Relaxed crystal structures

Ba2Sn3O8 (C2/m), relaxed in r2SCAN+U:
{"group": "C2/m", "cell": {"a": 12.628, "b": 6.49, "c": 5.475, "beta": 110.01}, "sites": [["Ba", "4i", 0.2822, 0, 0.832], ["Sn", "2a", 0, 0, 0], ["Sn", "4h", 0, 0.2594, 0.5], ["O", "4i", 0.0914, 0, 0.4031], ["O", "4i", 0.3966, 0, 0.5215], ["O", "8j", 0.0929, 0.2169, 0.8853]]}

YVO4 (I41/amd), relaxed in r2SCAN+U:
{"group": "I4_1/amd", "origin": 2, "cell": {"a": 7.129, "c": 6.288}, "sites": [["Y", "4a", 0, 0.75, 0.125], ["V", "4b", 0, 0.25, 0.375], ["O", "16h", 0, 0.066, 0.2013]]}
